Relaxed surfaces of FeAl (R-3m)

Miller indices refer to the conventional cell with roughly a = 12.5 Å, c = 7.6 Å. A slab's termination, or an adsorbate's site, needn't be the most stable one. Unless it was free, the lattice is the bulk crystal's, which may come from another functional.

A (11-20) slab (26 Al and 26 Fe atoms, net moment 62.4 μB), relaxed in r2SCAN:
52
Lattice="7.6358 0 0 2.5298 7.18 0 0 0 25.1723" pbc="T T F"
Al 3.722 1.355 7.134
Al 6.444 5.824 7.134
Al 6.578 1.041 7.228
Al 3.588 6.139 7.228
Fe 7.579 3.477 7.378
Fe 2.587 3.703 7.378
Fe 1.343 1.579 8.003
Al 5.083 3.59 7.95
Fe 8.823 5.601 8.003
Fe 0 0 9.446
Al 5.08 0.26 9.426
Al 5.086 6.92 9.426
Fe 3.408 2.244 9.536
Fe 6.76 2.328 9.457
Al 1.265 3.59 9.508
Fe 3.405 4.852 9.457
Fe 6.758 4.936 9.536
Fe 1.368 1.512 10.825
Fe 8.798 5.668 10.825
Al 5.083 3.59 10.935
Al 6.628 0.973 11.624
Fe 7.528 3.454 11.613
Fe 2.638 3.726 11.613
Al 3.538 6.207 11.624
Al 3.71 1.372 11.887
Al 6.456 5.808 11.887
Al 1.373 2.218 13.286
Al 8.793 4.962 13.286
Al 6.091 2.617 13.548
Al 4.075 4.563 13.548
Fe 5.191 0.136 13.56
Fe 4.975 7.044 13.56
Al 0 0 14.237
Fe 3.715 2.078 14.348
Fe 6.451 5.102 14.348
Fe 1.675 1.346 15.637
Fe 8.49 5.834 15.637
Al 3.818 0 15.664
Fe 5.958 1.262 15.716
Al 7.639 3.33 15.747
Fe 5.083 3.59 15.727
Al 2.527 3.85 15.747
Fe 4.207 5.918 15.716
Al 0 0 17.222
Fe 3.74 2.011 17.169
Fe 6.426 5.169 17.169
Fe 5.14 0.113 17.794
Fe 5.026 7.067 17.794
Al 6.141 2.549 17.944
Al 4.025 4.631 17.944
Al 1.361 2.234 18.038
Al 8.805 4.945 18.038

A (10-11) slab (26 Al and 26 Fe atoms, net moment 63.3 μB), relaxed in r2SCAN with the first 18 atoms held:
52
Lattice="7.6358 0 0 -2.553 7.1964 0 0 0 25.3157" pbc="T T F"
Fe 3.701 5.24 10.716
Al 6.646 2.367 11.124
Al 0.009 7.055 11.124
Fe 0 0 11.37
Al 3.719 2.766 11.37
Al 1.364 4.43 11.37
Al 5.074 0.141 11.615
Al -1.563 4.829 11.615
Fe 1.382 1.956 12.023
Fe 3.412 1.107 13.293
Fe -0.098 3.586 13.293
Al 4.093 5.795 13.293
Fe 6.78 1.163 13.389
Fe -1.171 6.779 13.389
Fe 2.627 3.72 13.526
Al 5.083 3.04 13.762
Al 1.166 5.807 13.762
Al 1.265 1.791 14.481
Al 1.554 2.2 7.041
Fe 3.974 3.061 7.231
Fe 1.556 4.769 7.231
Fe 4.99 0.064 7.255
Fe -1.608 4.724 7.255
Fe 0.066 0.093 7.42
Al 6.384 2.221 7.385
Al -0.042 6.759 7.385
Al 3.786 5.36 8.122
Al 3.832 1.356 9.065
Al -0.004 4.065 9.065
Fe 2.462 3.486 9.225
Fe 6.242 0.42 9.322
Fe -1.691 6.023 9.322
Fe 5.163 3.568 9.4
Fe 1.636 6.059 9.4
Al 1 1.415 9.481
Al 5.11 0.535 15.268
Al -1.204 4.995 15.268
Fe 2.652 0.005 15.609
Fe 3.37 2.415 15.587
Fe -0.882 2.501 15.609
Fe 1.149 3.984 15.587
Al 3.473 4.917 15.569
Fe 4.991 7.067 15.602
Fe 1.155 1.636 16.988
Al 5.038 3.507 17.319
Al 1.621 5.921 17.319
Fe 2.543 3.6 17.549
Al 6.36 1.119 17.715
Fe 4.165 5.897 17.674
Al -1.071 6.368 17.715
Al 3.498 1.238 17.82
Al -0.002 3.711 17.82

A (02-21) slab (39 Al and 39 Fe atoms, net moment 93 μB), relaxed in r2SCAN with the first 28 atoms held:
78
Lattice="8.8104 0 0 0.0201 8.8104 0 0 0 27.0569" pbc="T T F"
Al 7.448 1.365 11.176
Fe 3.949 4.872 11.475
Al 2.213 6.613 11.67
Fe 0.476 8.353 11.864
Al 5.768 3.05 12.163
Fe 2.873 0.163 12.346
Fe 8.661 5.938 12.346
Al 3.043 2.703 12.511
Al 6.121 5.774 12.511
Al 5.416 0.008 12.854
Al 8.81 3.395 12.854
Fe 2.01 4.877 13.41
Fe 3.949 6.811 13.41
Fe 7.278 1.536 13.716
Al 1.011 1.028 13.872
Fe 4.405 4.415 13.872
Al 7.8 7.802 13.872
Fe 1.532 7.295 14.028
Fe 4.861 2.019 14.335
Fe 6.8 3.954 14.335
Al 3.375 0.012 14.891
Al 8.81 5.436 14.891
Al 2.69 3.057 15.234
Al 5.768 6.128 15.234
Fe 0.149 2.892 15.399
Fe 5.938 8.668 15.399
Al 3.043 5.781 15.582
Fe 8.334 0.477 15.88
Al 6.558 2.258 7.043
Fe 8.356 0.456 7.268
Fe 4.81 4.009 7.521
Al 1.441 7.386 7.785
Al 1.852 1.358 8.068
Fe 4.377 1.626 8.069
Fe 7.195 4.437 8.069
Al 7.468 6.962 8.068
Al 0.962 4.466 8.435
Al 4.362 7.859 8.435
Fe 6.452 0.451 8.816
Fe 8.365 2.359 8.816
Fe 2.893 5.931 9.304
Al 3.296 3.401 9.459
Al 5.422 5.522 9.459
Fe 0.044 8.786 9.503
Fe 5.898 2.919 9.582
Fe 0.46 6.415 9.985
Fe 2.414 8.365 9.985
Al 4.467 1.011 10.499
Al 7.809 4.346 10.499
Al 1.348 1.73 10.793
Al 7.097 7.467 10.793
Fe 1.523 4.268 11.023
Fe 4.559 7.297 11.023
Al 6.598 2.218 16.061
Fe 4.854 3.965 16.309
Al 1.356 7.472 16.601
Fe 4.246 1.535 16.728
Fe 7.286 4.568 16.728
Al 1.709 1.351 16.932
Al 7.475 7.104 16.932
Al 1.021 4.432 17.221
Al 4.396 7.8 17.221
Fe 6.393 0.461 17.791
Fe 8.355 2.419 17.791
Fe 2.907 5.917 18.163
Fe 8.766 0.044 18.342
Fe 5.909 2.908 18.376
Al 3.405 3.387 18.357
Al 5.436 5.413 18.357
Fe 0.518 6.448 18.807
Fe 2.381 8.308 18.807
Al 4.374 1.024 19.31
Al 7.796 4.439 19.31
Al 1.422 1.825 19.592
Al 7.002 7.393 19.592
Fe 1.52 4.441 19.671
Fe 4.386 7.3 19.671
Al 7.287 1.527 19.873

A (10-10) slab (39 Al and 39 Fe atoms, net moment 93.9 μB), relaxed in r2SCAN:
78
Lattice="7.6126 0 0 0 12.474 0 0 0 26.3624" pbc="T T F"
Al 7.125 6.237 7.13
Fe 4.438 6.237 7.274
Fe 1.955 6.237 7.997
Al 0.638 4.001 8.325
Al 0.638 8.473 8.325
Fe 3.274 4.149 8.416
Fe 3.274 8.325 8.416
Fe 5.714 4.884 8.778
Fe 5.714 7.59 8.778
Al 5.125 2.436 9.065
Al 5.125 10.038 9.065
Al 7.591 1.474 9.572
Fe 0.04 6.237 9.648
Al 7.591 11 9.572
Al 3.823 6.237 9.676
Al 2.541 2.344 10.048
Al 2.541 10.13 10.048
Al 4.427 0 10.424
Fe 1.922 4.841 10.395
Fe 1.922 7.633 10.395
Fe 1.763 0 10.682
Al 7.035 4.048 10.818
Al 7.035 8.426 10.818
Fe 4.378 4.117 10.873
Fe 4.378 8.357 10.873
Fe 5.764 6.237 11.197
Fe 6.975 0 11.612
Al 5.66 2.159 11.914
Al 5.66 10.315 11.914
Fe 0.707 2.137 11.962
Fe 0.707 10.337 11.962
Al 0.604 6.237 12.093
Fe 3.225 6.237 12.097
Fe 3.176 1.351 12.345
Fe 3.176 11.123 12.345
Al 2.546 3.824 12.643
Al 2.546 8.65 12.643
Al 1.269 0 13.181
Fe 5.075 0 13.181
Al 5.075 4.798 13.181
Al 5.075 7.676 13.181
Al 7.604 3.824 13.72
Al 7.604 8.65 13.72
Fe 6.974 1.351 14.017
Fe 6.974 11.123 14.017
Al 1.934 6.237 14.269
Fe 6.925 6.237 14.265
Fe 1.831 2.137 14.401
Al 4.49 2.159 14.448
Fe 1.831 10.337 14.401
Al 4.49 10.315 14.448
Fe 3.175 0 14.751
Fe 4.386 6.237 15.166
Al 3.115 4.048 15.544
Fe 5.772 4.117 15.49
Al 3.115 8.426 15.544
Fe 5.772 8.357 15.49
Fe 0.775 0 15.68
Al 5.723 0 15.939
Fe 0.616 4.841 15.968
Fe 0.616 7.633 15.968
Al 7.609 2.344 16.314
Al 7.609 10.13 16.314
Fe 2.498 6.237 16.714
Al 6.327 6.237 16.686
Al 2.559 1.474 16.79
Al 2.559 11 16.79
Al 5.025 2.436 17.298
Al 5.025 10.038 17.298
Fe 4.436 4.884 17.585
Fe 4.436 7.59 17.585
Fe 6.876 4.149 17.946
Fe 6.876 8.325 17.946
Al 1.9 4.001 18.038
Al 1.9 8.473 18.038
Fe 0.583 6.237 18.365
Fe 5.712 6.237 19.089
Al 3.026 6.237 19.232
